Relaxed structures: Fm-3m NaCl(100) on Fm-3m LiF(100)

1 cell of NaCl(100) on 2 of LiF(100), with [01-1] along [001]; the film is strained by +1.0% and +1.0% in the plane and −0.2% along its normal. The learned potential PET-MAD placed the film on the substrate, for up to three pairs of terminations. DFT then relaxed up to 6 Å on each side of the interface, with the rest of the substrate held and the rest of the film rigid, and the same atoms of each slab alone.

The interface (7 Cl, 18 F, 18 Li and 7 Na atoms), relaxed in r2SCAN+rVV10:
50
Lattice="2.8046 2.8046 0 -2.8046 2.8046 0 0 0 50.4" pbc="T T F"
F -1.398 1.402 7.46
Li -2.803 2.803 7.543
Li 0.001 2.803 7.543
F -1.398 4.207 7.46
Li -1.398 1.404 9.476
F -2.802 2.804 9.487
F 0.003 2.804 9.487
Li -1.398 4.209 9.476
Li 0 0 11.476
F -1.402 1.402 11.476
F 1.402 1.402 11.476
Li 0 2.805 11.476
F 0 0 13.459
Li -1.402 1.402 13.459
Li 1.402 1.402 13.459
F 0 2.805 13.459
Li 0 0 15.442
F -1.402 1.402 15.442
F 1.402 1.402 15.442
Li 0 2.805 15.442
F 0 0 17.426
Li -1.402 1.402 17.426
Li 1.402 1.402 17.426
F 0 2.805 17.426
F 1.402 1.402 19.418
Li -0.001 2.804 19.415
Li 2.804 2.804 19.415
F 1.402 4.207 19.411
Li 1.401 1.402 21.402
F -0.001 2.804 21.406
F 2.804 2.804 21.406
Li 1.401 4.207 21.403
F 1.401 4.207 23.29
Li -0.001 2.805 23.398
Li 2.803 2.804 23.398
F 1.401 1.401 23.614
Na 1.394 1.394 26.288
Cl 1.393 4.198 26.299
Cl 1.392 1.393 29.064
Na 1.392 4.197 29.067
Na -1.411 4.196 31.843
Cl 1.393 4.196 31.843
Cl -1.411 4.196 34.613
Na 1.393 4.196 34.613
Na -1.411 4.196 37.384
Cl 1.393 4.196 37.384
Cl -1.409 4.196 40.142
Na -1.398 1.398 40.173
Na -1.406 4.198 42.872
Cl 1.398 4.196 42.975

The strained slab of Fm-3m NaCl(100) alone (7 Cl and 7 Na atoms), relaxed in r2SCAN+rVV10:
14
Lattice="2.8046 2.8046 0 -2.8046 2.8046 0 0 0 30.24" pbc="T T F"
Cl 1.4 4.184 6.76
Na -1.405 4.182 6.867
Cl -1.406 4.19 9.589
Na 1.397 4.188 9.556
Na -1.404 4.191 12.348
Cl 1.401 4.191 12.348
Cl -1.404 4.191 15.118
Na 1.401 4.191 15.118
Na -1.404 4.191 17.889
Cl 1.401 4.191 17.889
Cl -1.401 4.191 20.647
Na -1.391 1.394 20.678
Na -1.399 4.193 23.377
Cl 1.405 4.191 23.48
